Relaxed structures from a DFT study of these cases:
- HfCl4 adsorbed on a full inhibitor layer of CF3COOH (bound by CF3COOH + OH* → C2O2F3* + H2O; 3.4 per nm²) on amorphous SiO2 with 4.1 OH per nm²
- the reaction O-H* + HfCl4 → O-HfCl3* + HCl at a full inhibitor layer of CF3COOH (bound by CF3COOH + OH* → C2O2F3* + H2O; 3.4 per nm²) on amorphous SiO2 with 4.1 OH per nm²
- the reaction [C2F3O2]* + HfCl4 → Cl* + [C2F3O2]HfCl3 at a full inhibitor layer of CF3COOH (bound by CF3COOH + OH* → C2O2F3* + H2O; 3.4 per nm²) on amorphous SiO2 with 4.1 OH per nm²
- HfCl4 adsorbed on a full inhibitor layer of CF3COOH (bound by CF3COOH + OH* → C2O2F3* + H2O; 3.4 per nm²), less one molecule per cell, on amorphous SiO2 with 4.1 OH per nm²
- the reaction O-H* + HfCl4 → O-HfCl3* + HCl at a full inhibitor layer of CF3COOH (bound by CF3COOH + OH* → C2O2F3* + H2O; 3.4 per nm²), less one molecule per cell, on amorphous SiO2 with 4.1 OH per nm²
- the reaction [C2F3O2]* + HfCl4 → Cl* + [C2F3O2]HfCl3 at a full inhibitor layer of CF3COOH (bound by CF3COOH + OH* → C2O2F3* + H2O; 3.4 per nm²), less one molecule per cell, on amorphous SiO2 with 4.1 OH per nm²

They can include metastable forms and reference structures, such as a clean host or a free molecule. Learned potentials proposed many of the starting structures, and made any amorphous part.

A slab (C10Cl4F15H7HfO65Si29), relaxed in r2SCAN+rVV10 with the first 34 atoms held:
131
Lattice="12.0481 0 0 -0.1842 12.0409 0 0 0 27.5" pbc="T T F"
H 6.495 8.504 6
H 1.397 2.37 6.221
H 5.891 4.253 6.189
H 11.44 11.547 6.235
O 0.269 11.591 6.618
O 0.771 2.226 6.933
O 8.161 3.645 7.092
H 10.633 4.226 7.212
Si 6.606 3.958 7.436
Si 6.571 8.685 7.449
Si 0.771 0.764 7.654
O 7.192 10.182 7.743
H 2.94 4.14 7.884
Si 9.444 3.98 8.027
O 5.941 2.668 8.148
O 7.549 7.546 8.092
O 5.076 8.57 8.086
O 2.237 0.405 8.21
O 6.488 5.182 8.481
O 9.145 0.083 8.704
O 11.695 0.874 8.784
O 9.067 5.368 8.81
O 3.884 10.753 8.875
O 9.703 2.679 8.951
Si 7.654 6.183 8.968
Si 7.948 10.878 9
Si 3.326 0.06 9.347
Si 10.2 1.178 9.301
Si 4.285 9.267 9.312
O 8.806 9.659 9.647
O 2.968 8.441 9.835
O 6.863 11.426 10.101
O 5.329 9.28 10.562
O 2.308 11.819 10.685
Si 3.008 4.299 9.326
O 3.002 5.894 9.459
O 4.47 1.165 9.658
Si 5.351 2.519 9.655
O 4.38 3.754 9.986
O 1.803 3.577 10.133
O 7.328 6.44 10.524
Si 2.837 7.021 10.574
O 6.534 2.626 10.77
O 10.337 1.119 10.909
Si 9.183 9.483 11.224
O 1.395 6.768 11.281
O 11.741 3.303 11.545
O 10.656 10.031 11.511
O 4.122 7.03 11.578
Si 1.317 3.314 11.66
O 9.014 7.968 11.742
Si 7.104 11.505 11.705
O 9.03 3.199 11.755
Si 10.455 2.404 11.903
Si 4.973 8.385 11.919
Si 7.594 2.466 11.973
Si 7.685 7.068 11.96
Si 2 0.286 12.136
O 7.933 0.887 12.082
O 8.148 10.36 12.097
O 1.958 1.919 12.209
O 0.312 11.812 12.316
O 6.411 7.923 12.502
O 1.75 4.572 12.614
O 5.845 11.347 12.72
Si 1.211 6.105 12.765
Si 11.394 10.642 12.812
O 4.023 9.241 12.902
O 8.038 5.913 13.031
O 2.764 11.586 13.218
O 10.723 1.895 13.409
O 11.752 6.032 13.406
O 0.156 9.389 13.424
O 7.033 2.856 13.455
O 1.917 7.257 13.674
O 10.331 11.339 13.845
Si 3.342 10.267 13.963
Si 5.834 11.43 14.347
Si 10.23 0.775 14.44
Si 1.117 8.495 14.376
F 4.582 5.618 14.546
Si 8.577 5.589 14.508
O 9.17 4.095 14.604
O 8.706 1.126 14.846
Si 7.33 1.976 14.79
O 7.19 10.572 14.839
O 6.147 0.884 14.881
Si 11.328 6.448 14.928
O 2.258 9.504 14.891
O 4.525 10.758 14.941
O 9.733 6.612 14.99
F 9.312 9.15 15.095
O 1.046 0.308 15.292
O 0.087 7.768 15.416
O 6.64 7.83 15.355
H 9.477 3.818 15.494
O 1.806 5.047 15.55
O 7.255 5.67 15.521
C 6.384 6.677 15.55
C 4.938 6.166 15.727
O 11.007 0.891 15.899
O 11.661 5.239 16.032
F 4.112 7.169 15.993
C 0.191 0.446 16.121
C 7.408 10.176 16.062
O 7.109 2.823 16.19
C 8.819 9.585 16.246
C 0.862 4.823 16.252
F 4.835 5.24 16.672
F 9.61 10.58 16.692
O 6.645 10.328 16.987
O 9.118 3.269 17.118
F 8.829 8.611 17.141
C 7.924 3.126 17.188
F 0.065 2.996 17.512
C 0.432 0.043 17.596
C 0.948 4.008 17.558
F 0.453 10.756 17.618
F 2.163 3.514 17.72
F 1.522 0.645 18.062
F 11.452 0.327 18.384
Cl 4.068 11.274 18.419
C 7.167 3.378 18.514
F 6.015 2.718 18.562
F 6.916 4.693 18.597
F 0.643 4.785 18.598
Cl 6.099 7.935 18.794
Hf 5.988 10.247 19.206
Cl 7.857 11.663 19.35
F 7.925 3.023 19.54
Cl 5.514 10.139 21.465

A slab (C10Cl4F15H7HfO65Si29), relaxed in r2SCAN+rVV10 with the first 34 atoms held:
131
Lattice="12.0481 0 0 -0.1842 12.0409 0 0 0 27.5" pbc="T T F"
H 6.495 8.504 6
H 1.397 2.37 6.221
H 5.891 4.253 6.189
H 11.44 11.547 6.235
O 0.269 11.591 6.618
O 0.771 2.226 6.933
O 8.161 3.645 7.092
H 10.633 4.226 7.212
Si 6.606 3.958 7.436
Si 6.571 8.685 7.449
Si 0.771 0.764 7.654
O 7.192 10.182 7.743
H 2.94 4.14 7.884
Si 9.444 3.98 8.027
O 5.941 2.668 8.148
O 7.549 7.546 8.092
O 5.076 8.57 8.086
O 2.237 0.405 8.21
O 6.488 5.182 8.481
O 9.145 0.083 8.704
O 11.695 0.874 8.784
O 9.067 5.368 8.81
O 3.884 10.753 8.875
O 9.703 2.679 8.951
Si 7.654 6.183 8.968
Si 7.948 10.878 9
Si 3.326 0.06 9.347
Si 10.2 1.178 9.301
Si 4.285 9.267 9.312
O 8.806 9.659 9.647
O 2.968 8.441 9.835
O 6.863 11.426 10.101
O 5.329 9.28 10.562
O 2.308 11.819 10.685
Si 3.01 4.297 9.326
O 3.005 5.892 9.458
O 4.471 1.164 9.657
Si 5.353 2.517 9.658
O 4.381 3.751 9.987
O 1.803 3.574 10.132
O 7.317 6.449 10.517
Si 2.839 7.02 10.573
O 6.534 2.619 10.777
O 10.34 1.119 10.909
Si 9.182 9.484 11.223
O 1.397 6.768 11.279
O 11.741 3.3 11.549
O 10.653 10.036 11.511
O 4.125 7.031 11.576
Si 1.317 3.312 11.659
O 9.018 7.967 11.734
Si 7.102 11.502 11.707
O 9.029 3.192 11.764
Si 10.457 2.4 11.909
Si 4.977 8.383 11.921
Si 7.594 2.456 11.983
Si 7.688 7.069 11.95
Si 2.001 0.284 12.136
O 7.943 0.879 12.08
O 8.139 10.351 12.097
O 1.961 1.917 12.209
O 0.312 11.812 12.315
O 6.416 7.918 12.508
O 1.754 4.571 12.61
O 5.846 11.359 12.729
Si 1.211 6.103 12.761
Si 11.393 10.643 12.812
O 4.033 9.237 12.91
O 8.056 5.899 12.996
O 2.763 11.579 13.215
O 10.73 1.888 13.414
O 11.75 6.027 13.398
O 0.154 9.389 13.421
O 7.029 2.833 13.465
O 1.914 7.255 13.673
O 10.331 11.337 13.848
Si 3.343 10.264 13.965
Si 10.235 0.773 14.448
F 4.553 5.686 14.358
Si 1.112 8.493 14.373
Si 5.837 11.427 14.358
Si 8.58 5.568 14.474
O 9.18 4.078 14.578
Si 7.337 1.974 14.815
O 7.178 10.534 14.83
O 6.165 0.869 14.918
O 8.716 1.13 14.859
Si 11.323 6.44 14.919
O 2.255 9.5 14.89
O 4.52 10.762 14.946
O 9.726 6.591 14.979
F 9.291 9.117 14.997
O 1.064 0.371 15.26
O 7.233 5.639 15.449
O 0.076 7.764 15.408
O 6.557 7.79 15.436
H 9.479 3.822 15.479
O 1.797 5.025 15.52
C 6.335 6.617 15.519
C 4.894 6.063 15.607
O 11.015 0.867 15.908
O 11.659 5.231 16.023
F 4.057 7.009 16.012
C 7.433 10.142 16.047
C 0.216 0.46 16.104
O 7.094 2.857 16.188
C 0.858 4.808 16.231
C 8.831 9.505 16.18
F 4.794 5.009 16.407
F 9.658 10.451 16.664
F 8.829 8.486 17.023
O 6.718 10.322 17.004
O 9.07 3.422 17.121
C 7.875 3.289 17.165
F 0.069 2.976 17.494
C 0.951 3.989 17.534
F 0.494 10.731 17.549
C 0.491 0.021 17.563
F 2.169 3.495 17.685
F 1.6 0.599 18.014
F 6.881 5.086 18.286
F 11.534 0.297 18.383
C 7.072 3.756 18.406
Cl 4.055 10.896 18.397
F 5.887 3.167 18.496
Cl 7.975 0.498 18.55
F 0.655 4.764 18.578
Hf 6.234 10.868 19.193
F 7.765 3.54 19.511
Cl 7.004 8.735 19.695
Cl 5.867 11.667 21.332

A slab (C10Cl4F15H7HfO65Si29), relaxed in r2SCAN+rVV10 with the first 34 atoms held:
131
Lattice="12.0481 0 0 -0.1842 12.0409 0 0 0 27.5" pbc="T T F"
H 6.495 8.504 6
H 1.397 2.37 6.221
H 5.891 4.253 6.189
H 11.44 11.547 6.235
O 0.269 11.591 6.618
O 0.771 2.226 6.933
O 8.161 3.645 7.092
H 10.633 4.226 7.212
Si 6.606 3.958 7.436
Si 6.571 8.685 7.449
Si 0.771 0.764 7.654
O 7.192 10.182 7.743
H 2.94 4.14 7.884
Si 9.444 3.98 8.027
O 5.941 2.668 8.148
O 7.549 7.546 8.092
O 5.076 8.57 8.086
O 2.237 0.405 8.21
O 6.488 5.182 8.481
O 9.145 0.083 8.704
O 11.695 0.874 8.784
O 9.067 5.368 8.81
O 3.884 10.753 8.875
O 9.703 2.679 8.951
Si 7.654 6.183 8.968
Si 7.948 10.878 9
Si 3.326 0.06 9.347
Si 10.2 1.178 9.301
Si 4.285 9.267 9.312
O 8.806 9.659 9.647
O 2.968 8.441 9.835
O 6.863 11.426 10.101
O 5.329 9.28 10.562
O 2.308 11.819 10.685
Si 3.007 4.3 9.326
O 3 5.895 9.458
O 4.47 1.165 9.658
Si 5.35 2.52 9.656
O 4.38 3.755 9.985
O 1.802 3.576 10.132
O 7.328 6.44 10.524
Si 2.836 7.021 10.575
O 6.532 2.627 10.773
O 10.337 1.119 10.908
Si 9.186 9.483 11.223
O 1.395 6.771 11.284
O 11.741 3.303 11.545
O 10.658 10.033 11.509
O 4.122 7.029 11.578
Si 1.316 3.314 11.66
O 9.018 7.967 11.741
Si 7.105 11.502 11.706
O 9.029 3.198 11.755
Si 10.455 2.404 11.903
Si 4.974 8.384 11.919
Si 7.594 2.465 11.975
Si 7.687 7.067 11.96
Si 2.003 0.286 12.137
O 7.931 0.886 12.081
O 8.15 10.359 12.098
O 1.959 1.919 12.21
O 0.315 11.811 12.318
O 6.413 7.923 12.5
O 1.751 4.572 12.613
O 5.85 11.34 12.726
Si 1.211 6.105 12.766
Si 11.397 10.639 12.812
O 4.024 9.239 12.902
O 8.041 5.911 13.029
O 2.769 11.587 13.218
O 10.723 1.892 13.407
O 11.753 6.032 13.409
O 0.157 9.384 13.419
O 7.036 2.853 13.459
O 1.919 7.254 13.677
O 10.334 11.335 13.847
Si 3.344 10.266 13.963
Si 10.234 0.773 14.439
Si 1.118 8.494 14.375
Si 5.839 11.425 14.354
F 4.588 5.627 14.525
Si 8.577 5.59 14.509
O 9.174 4.099 14.609
O 8.71 1.121 14.846
Si 7.334 1.97 14.792
O 6.148 0.881 14.882
Si 11.326 6.451 14.929
O 2.257 9.506 14.889
O 7.195 10.573 14.855
O 4.527 10.753 14.944
O 9.731 6.619 14.986
F 9.327 9.157 15.123
O 1.052 0.312 15.284
O 6.654 7.837 15.344
O 0.088 7.771 15.416
H 9.469 3.818 15.503
O 7.252 5.672 15.518
C 6.387 6.687 15.539
O 1.8 5.045 15.562
C 4.935 6.184 15.705
O 11.016 0.897 15.895
O 11.655 5.247 16.039
F 4.112 7.194 15.952
C 0.2 0.452 16.116
C 7.413 10.18 16.08
O 7.125 2.811 16.198
C 0.856 4.832 16.266
C 8.83 9.603 16.268
F 4.818 5.268 16.657
F 9.614 10.61 16.7
O 6.648 10.327 17.004
O 9.137 3.256 17.119
C 7.95 3.079 17.2
F 8.848 8.64 17.174
F 0.085 2.987 17.512
C 0.445 0.05 17.591
C 0.935 4.027 17.578
F 0.446 10.76 17.617
F 2.161 3.571 17.772
F 1.546 0.639 18.046
F 11.475 0.351 18.386
C 7.196 3.224 18.544
Cl 4.157 11.321 18.515
F 6.177 2.373 18.624
F 6.719 4.476 18.62
F 0.579 4.794 18.609
Cl 6.074 7.867 18.72
Hf 6.029 10.161 19.237
Cl 7.961 11.472 19.453
F 8.025 3.018 19.554
Cl 5.531 9.949 21.484

A slab (C10F15H7O65Si29), relaxed in r2SCAN+rVV10 with the first 34 atoms held:
126
Lattice="12.0481 0 0 -0.1842 12.0409 0 0 0 27.5" pbc="T T F"
H 6.495 8.504 6
H 1.397 2.37 6.221
H 5.891 4.253 6.189
H 11.44 11.547 6.235
O 0.269 11.591 6.618
O 0.771 2.226 6.933
O 8.161 3.645 7.092
H 10.633 4.226 7.212
Si 6.606 3.958 7.436
Si 6.571 8.685 7.449
Si 0.771 0.764 7.654
O 7.192 10.182 7.743
H 2.94 4.14 7.884
Si 9.444 3.98 8.027
O 5.941 2.668 8.148
O 7.549 7.546 8.092
O 5.076 8.57 8.086
O 2.237 0.405 8.21
O 6.488 5.182 8.481
O 9.145 0.083 8.704
O 11.695 0.874 8.784
O 9.067 5.368 8.81
O 3.884 10.753 8.875
O 9.703 2.679 8.951
Si 7.654 6.183 8.968
Si 7.948 10.878 9
Si 3.326 0.06 9.347
Si 10.2 1.178 9.301
Si 4.285 9.267 9.312
O 8.806 9.659 9.647
O 2.968 8.441 9.835
O 6.863 11.426 10.101
O 5.329 9.28 10.562
O 2.308 11.819 10.685
Si 3.006 4.3 9.327
O 3.007 5.895 9.458
O 4.471 1.164 9.658
Si 5.35 2.519 9.655
O 4.376 3.75 9.987
O 1.798 3.586 10.137
O 7.319 6.452 10.519
Si 2.843 7.021 10.575
O 6.535 2.632 10.767
O 10.337 1.112 10.909
Si 9.198 9.484 11.216
O 1.402 6.77 11.284
O 10.678 10.022 11.49
O 11.743 3.293 11.559
O 4.13 7.031 11.576
O 9.036 3.191 11.749
Si 1.318 3.315 11.665
O 9.02 7.97 11.733
Si 7.108 11.492 11.711
Si 10.457 2.392 11.909
Si 4.976 8.389 11.922
Si 7.597 2.466 11.969
Si 7.686 7.079 11.951
Si 2.006 0.288 12.138
O 7.918 0.886 12.086
O 8.178 10.37 12.093
O 1.967 1.921 12.207
O 0.318 11.813 12.322
O 6.416 7.931 12.51
O 1.746 4.574 12.621
O 5.875 11.293 12.746
Si 1.214 6.11 12.767
Si 11.401 10.633 12.798
O 4.018 9.235 12.903
O 8.043 5.916 13.009
O 2.774 11.59 13.216
O 10.713 1.874 13.415
O 11.751 6.051 13.402
O 0.167 9.382 13.409
O 7.053 2.87 13.452
O 1.927 7.255 13.68
O 10.326 11.311 13.834
Si 3.356 10.274 13.963
Si 10.219 0.745 14.435
F 4.593 5.64 14.449
Si 1.128 8.5 14.37
Si 5.872 11.396 14.381
Si 8.584 5.617 14.488
O 9.208 4.136 14.586
O 6.138 0.884 14.842
Si 7.324 1.963 14.773
O 8.706 1.123 14.859
Si 11.314 6.481 14.915
O 2.259 9.518 14.888
O 7.203 10.559 14.925
O 9.719 6.673 14.96
O 4.532 10.751 14.95
O 1.074 0.514 15.198
O 0.095 7.782 15.415
H 9.498 3.855 15.478
O 7.256 5.674 15.488
O 6.596 7.833 15.503
F 9.357 9.253 15.517
O 1.771 5.049 15.55
C 6.362 6.665 15.569
C 4.925 6.106 15.667
O 11.003 0.81 15.899
O 11.626 5.264 16.024
F 4.074 7.067 16.004
C 0.234 0.492 16.054
O 7.085 2.835 16.161
C 0.819 4.831 16.242
C 7.397 10.432 16.242
F 4.83 5.108 16.543
C 8.719 9.714 16.589
C 7.865 3.228 17.147
O 9.062 3.357 17.118
O 6.691 10.866 17.103
F 9.525 10.605 17.195
F 0.058 2.94 17.433
F 8.506 8.711 17.437
F 0.434 10.68 17.412
C 0.891 3.992 17.533
C 0.377 12.024 17.477
F 2.12 3.544 17.732
F 1.749 0.435 17.866
F 11.696 0.321 18.379
F 5.841 3.107 18.422
C 7.072 3.6 18.423
F 7 4.94 18.496
F 0.514 4.724 18.582
F 7.72 3.155 19.495

A slab (C10F15H7O65Si29), relaxed in r2SCAN+rVV10 with the first 34 atoms held:
126
Lattice="12.0481 0 0 -0.1842 12.0409 0 0 0 27.5" pbc="T T F"
H 6.495 8.504 6
H 1.397 2.37 6.221
H 5.891 4.253 6.189
H 11.44 11.547 6.235
O 0.269 11.591 6.618
O 0.771 2.226 6.933
O 8.161 3.645 7.092
H 10.633 4.226 7.212
Si 6.606 3.958 7.436
Si 6.571 8.685 7.449
Si 0.771 0.764 7.654
O 7.192 10.182 7.743
H 2.94 4.14 7.884
Si 9.444 3.98 8.027
O 5.941 2.668 8.148
O 7.549 7.546 8.092
O 5.076 8.57 8.086
O 2.237 0.405 8.21
O 6.488 5.182 8.481
O 9.145 0.083 8.704
O 11.695 0.874 8.784
O 9.067 5.368 8.81
O 3.884 10.753 8.875
O 9.703 2.679 8.951
Si 7.654 6.183 8.968
Si 7.948 10.878 9
Si 3.326 0.06 9.347
Si 10.2 1.178 9.301
Si 4.285 9.267 9.312
O 8.806 9.659 9.647
O 2.968 8.441 9.835
O 6.863 11.426 10.101
O 5.329 9.28 10.562
O 2.308 11.819 10.685
Si 3.012 4.301 9.328
O 3.024 5.897 9.448
O 4.47 1.163 9.657
Si 5.352 2.516 9.654
O 4.379 3.747 9.988
O 1.805 3.608 10.16
O 7.326 6.444 10.523
Si 2.849 7.019 10.565
O 6.537 2.624 10.765
O 10.329 1.108 10.908
O 1.394 6.769 11.248
Si 9.193 9.483 11.22
O 11.735 3.284 11.549
O 10.669 10.025 11.498
O 4.123 7.029 11.581
Si 1.306 3.315 11.677
O 9.019 7.968 11.738
Si 7.101 11.491 11.71
O 9.031 3.186 11.756
Si 10.45 2.385 11.91
Si 4.975 8.387 11.92
Si 7.592 2.458 11.971
Si 7.689 7.072 11.958
Si 1.995 0.285 12.135
O 7.921 0.88 12.088
O 8.159 10.358 12.093
O 1.966 1.924 12.219
O 0.295 11.841 12.304
O 6.412 7.919 12.505
O 1.692 4.581 12.652
Si 1.158 6.126 12.721
O 5.854 11.312 12.732
Si 11.403 10.644 12.8
O 4.017 9.24 12.893
O 8.05 5.911 13.019
O 2.739 11.578 13.23
O 11.685 6.104 13.33
O 10.72 1.869 13.414
O 7.032 2.859 13.448
O 0.212 9.404 13.372
O 1.883 7.216 13.684
O 10.302 11.307 13.821
Si 3.343 10.26 13.966
Si 10.216 0.74 14.431
Si 1.115 8.495 14.365
Si 5.857 11.402 14.368
Si 8.572 5.568 14.495
O 9.17 4.074 14.575
Si 7.321 1.961 14.775
F 4.49 5.661 14.779
O 6.134 0.882 14.851
O 8.704 1.123 14.852
Si 11.312 6.477 14.881
O 2.284 9.459 14.892
O 7.195 10.56 14.878
O 4.52 10.756 14.943
O 9.718 6.582 15.022
F 9.33 9.186 15.331
O 0.688 11.84 15.307
O 0.02 7.82 15.373
O 6.751 7.825 15.399
H 9.514 3.808 15.452
O 7.233 5.627 15.491
C 6.43 6.689 15.582
F 1.265 2.737 15.821
O 11.782 5.189 15.837
O 11.012 0.841 15.888
C 4.972 6.276 15.875
C 0.108 0.215 16.131
F 4.239 7.35 16.123
O 7.082 2.82 16.171
C 7.426 10.373 16.18
C 0.97 5.002 16.321
O 1.876 5.777 16.3
C 8.775 9.669 16.436
C 1.13 3.575 16.876
F 4.895 5.432 16.902
F 9.623 10.59 16.948
O 9.076 3.309 17.114
O 6.742 10.749 17.083
C 7.878 3.195 17.152
F 8.649 8.694 17.329
C 0.405 0.024 17.637
F 0.068 3.183 17.58
F 2.214 3.484 17.626
F 1.537 0.665 17.949
F 0.402 10.76 17.868
F 11.479 0.466 18.423
F 5.832 3.194 18.404
C 7.108 3.554 18.447
F 7.179 4.881 18.628
F 7.693 2.955 19.483

A slab (C10Cl4F15H7HfO65Si29), relaxed in r2SCAN+rVV10 with the first 34 atoms held:
131
Lattice="12.0481 0 0 -0.1842 12.0409 0 0 0 27.5" pbc="T T F"
H 6.495 8.504 6
H 1.397 2.37 6.221
H 5.891 4.253 6.189
H 11.44 11.547 6.235
O 0.269 11.591 6.618
O 0.771 2.226 6.933
O 8.161 3.645 7.092
H 10.633 4.226 7.212
Si 6.606 3.958 7.436
Si 6.571 8.685 7.449
Si 0.771 0.764 7.654
O 7.192 10.182 7.743
H 2.94 4.14 7.884
Si 9.444 3.98 8.027
O 5.941 2.668 8.148
O 7.549 7.546 8.092
O 5.076 8.57 8.086
O 2.237 0.405 8.21
O 6.488 5.182 8.481
O 9.145 0.083 8.704
O 11.695 0.874 8.784
O 9.067 5.368 8.81
O 3.884 10.753 8.875
O 9.703 2.679 8.951
Si 7.654 6.183 8.968
Si 7.948 10.878 9
Si 3.326 0.06 9.347
Si 10.2 1.178 9.301
Si 4.285 9.267 9.312
O 8.806 9.659 9.647
O 2.968 8.441 9.835
O 6.863 11.426 10.101
O 5.329 9.28 10.562
O 2.308 11.819 10.685
Si 3.001 4.305 9.327
O 3.022 5.899 9.439
O 4.475 1.163 9.66
Si 5.348 2.523 9.656
O 4.364 3.745 9.987
O 1.789 3.626 10.162
O 7.349 6.392 10.558
Si 2.857 7.021 10.558
O 6.522 2.664 10.783
O 10.297 1.068 10.908
O 1.401 6.807 11.235
Si 9.206 9.444 11.213
O 11.722 3.235 11.543
O 10.711 9.934 11.453
O 4.134 7.032 11.562
O 9.049 3.18 11.707
Si 1.288 3.327 11.677
Si 7.121 11.468 11.703
O 8.976 7.947 11.762
Si 10.44 2.346 11.901
Si 4.955 8.405 11.92
Si 7.602 2.492 11.965
Si 7.645 7.043 12.016
Si 1.975 0.303 12.12
O 7.831 0.895 12.119
O 8.251 10.408 12.081
O 1.964 1.941 12.215
O 0.264 11.863 12.238
O 6.396 7.977 12.5
O 1.605 4.613 12.643
Si 1.11 6.172 12.696
Si 11.433 10.615 12.726
O 5.896 11.123 12.702
O 3.966 9.237 12.887
O 7.869 5.989 13.245
O 11.615 6.284 13.209
O 2.705 11.585 13.21
O 0.314 9.432 13.299
O 10.641 1.845 13.424
O 7.211 2.961 13.483
O 1.884 7.185 13.711
O 10.319 11.245 13.76
Si 3.314 10.28 13.954
F 4.605 6.332 14.16
Si 1.145 8.509 14.345
Si 5.842 11.357 14.313
Si 10.191 0.652 14.403
O 6.08 0.896 14.535
Si 7.302 1.893 14.695
O 8.681 1.052 14.847
Si 8.205 6.304 14.829
Si 11.183 6.672 14.751
O 9.644 7.047 14.769
O 2.29 9.473 14.912
O 4.483 10.81 14.914
O 7.146 10.61 15.035
F 0.538 2.983 15.116
O 0.962 0.044 15.159
O 7.121 7.468 15.298
O 0.026 7.892 15.336
F 2.449 3.956 15.416
C 4.94 6.358 15.464
O 11.565 5.282 15.576
F 5.537 5.175 15.722
C 5.867 7.577 15.719
O 10.973 0.673 15.873
C 0.17 0.233 16.038
C 1.268 3.703 15.987
O 8.276 5.189 15.965
F 4.423 2.241 16.089
O 7.129 2.697 16.109
F 9.387 9.698 16.068
H 10.175 3.478 16.175
F 3.842 6.442 16.186
O 5.41 8.575 16.183
C 0.605 5.055 16.342
C 7.331 10.899 16.331
C 8.526 10.172 16.975
O 6.671 11.668 16.969
F 1.464 2.957 17.072
C 6.418 3.008 17.141
O 1.08 5.77 17.159
C 4.952 2.513 17.28
Cl 10.098 3.2 17.432
C 0.322 11.947 17.51
F 1.804 0.084 17.727
F 8.072 9.17 17.718
F 0.025 10.656 17.714
F 9.179 11.029 17.763
F 4.239 3.472 17.859
F 4.916 1.424 18.037
O 6.86 3.707 18.029
Hf 8.418 5.329 18.044
Cl 10.162 6.885 18.011
F 11.862 0.649 18.368
Cl 6.597 6.678 18.561
Cl 8.934 4.384 20.143

A slab (C10Cl3F15H6HfO65Si29), relaxed in r2SCAN+rVV10 with the first 34 atoms held:
129
Lattice="12.0481 0 0 -0.1842 12.0409 0 0 0 27.5" pbc="T T F"
H 6.495 8.504 6
H 1.397 2.37 6.221
H 5.891 4.253 6.189
H 11.44 11.547 6.235
O 0.269 11.591 6.618
O 0.771 2.226 6.933
O 8.161 3.645 7.092
H 10.633 4.226 7.212
Si 6.606 3.958 7.436
Si 6.571 8.685 7.449
Si 0.771 0.764 7.654
O 7.192 10.182 7.743
H 2.94 4.14 7.884
Si 9.444 3.98 8.027
O 5.941 2.668 8.148
O 7.549 7.546 8.092
O 5.076 8.57 8.086
O 2.237 0.405 8.21
O 6.488 5.182 8.481
O 9.145 0.083 8.704
O 11.695 0.874 8.784
O 9.067 5.368 8.81
O 3.884 10.753 8.875
O 9.703 2.679 8.951
Si 7.654 6.183 8.968
Si 7.948 10.878 9
Si 3.326 0.06 9.347
Si 10.2 1.178 9.301
Si 4.285 9.267 9.312
O 8.806 9.659 9.647
O 2.968 8.441 9.835
O 6.863 11.426 10.101
O 5.329 9.28 10.562
O 2.308 11.819 10.685
Si 2.997 4.3 9.328
O 3.023 5.896 9.435
O 4.477 1.161 9.66
Si 5.349 2.522 9.659
O 4.362 3.743 9.987
O 1.785 3.62 10.165
O 7.332 6.41 10.545
Si 2.862 7.017 10.554
O 6.517 2.663 10.793
O 10.297 1.073 10.909
O 1.408 6.795 11.233
Si 9.216 9.459 11.212
O 10.715 9.95 11.475
O 11.726 3.229 11.567
O 4.142 7.025 11.557
O 9.04 3.176 11.72
Si 1.294 3.316 11.684
O 8.982 7.956 11.747
Si 7.118 11.465 11.704
Si 10.435 2.345 11.914
Si 4.953 8.403 11.917
Si 7.593 2.488 11.982
Si 7.643 7.068 11.985
Si 1.982 0.292 12.129
O 7.819 0.89 12.129
O 8.255 10.412 12.081
O 1.973 1.93 12.216
O 0.277 11.848 12.271
O 6.399 7.986 12.502
O 1.639 4.601 12.644
Si 1.133 6.156 12.696
O 5.898 11.094 12.701
Si 11.42 10.621 12.769
O 3.952 9.221 12.881
O 7.887 5.987 13.182
O 11.639 6.245 13.214
O 2.721 11.577 13.22
O 10.619 1.842 13.435
O 0.268 9.416 13.355
O 7.193 2.947 13.503
O 1.898 7.185 13.702
O 10.306 11.263 13.792
Si 3.312 10.26 13.959
F 4.76 6.205 14.189
Si 5.849 11.321 14.314
Si 10.178 0.674 14.443
Si 1.137 8.486 14.363
O 6.072 0.86 14.528
Si 7.276 1.879 14.718
Si 8.23 6.278 14.747
Si 11.217 6.599 14.764
O 9.675 6.993 14.776
O 8.66 1.054 14.884
O 2.284 9.459 14.916
O 4.502 10.747 14.921
F 0.59 2.934 14.996
O 7.148 10.564 15.038
O 0.935 0.022 15.188
O 7.151 7.387 15.317
O 0.052 7.819 15.362
C 4.964 6.307 15.516
F 2.497 3.734 15.632
O 11.567 5.197 15.573
O 8.296 5.062 15.79
C 5.913 7.504 15.796
O 10.959 0.687 15.912
F 5.491 5.133 15.917
C 1.221 3.557 15.999
F 9.376 9.605 16.045
C 0.142 0.209 16.068
O 6.99 2.683 16.118
F 3.805 6.477 16.117
C 0.604 4.937 16.33
O 5.508 8.484 16.337
C 7.338 10.827 16.338
F 4.516 1.571 16.555
C 8.52 10.057 16.968
O 6.703 11.611 16.985
F 1.199 2.756 17.068
O 1.107 5.645 17.139
C 6.456 2.776 17.294
C 0.282 11.853 17.526
C 5.064 2.158 17.609
F 0.013 10.542 17.647
Hf 8.592 4.988 17.728
F 8.064 9.031 17.678
F 1.76 0 17.769
F 9.179 10.882 17.783
F 4.272 3.16 17.999
Cl 9.985 3.136 18.149
Cl 10.2 6.64 18.078
O 6.975 3.438 18.171
F 11.799 0.482 18.419
F 5.18 1.287 18.601
Cl 6.884 6.247 18.756
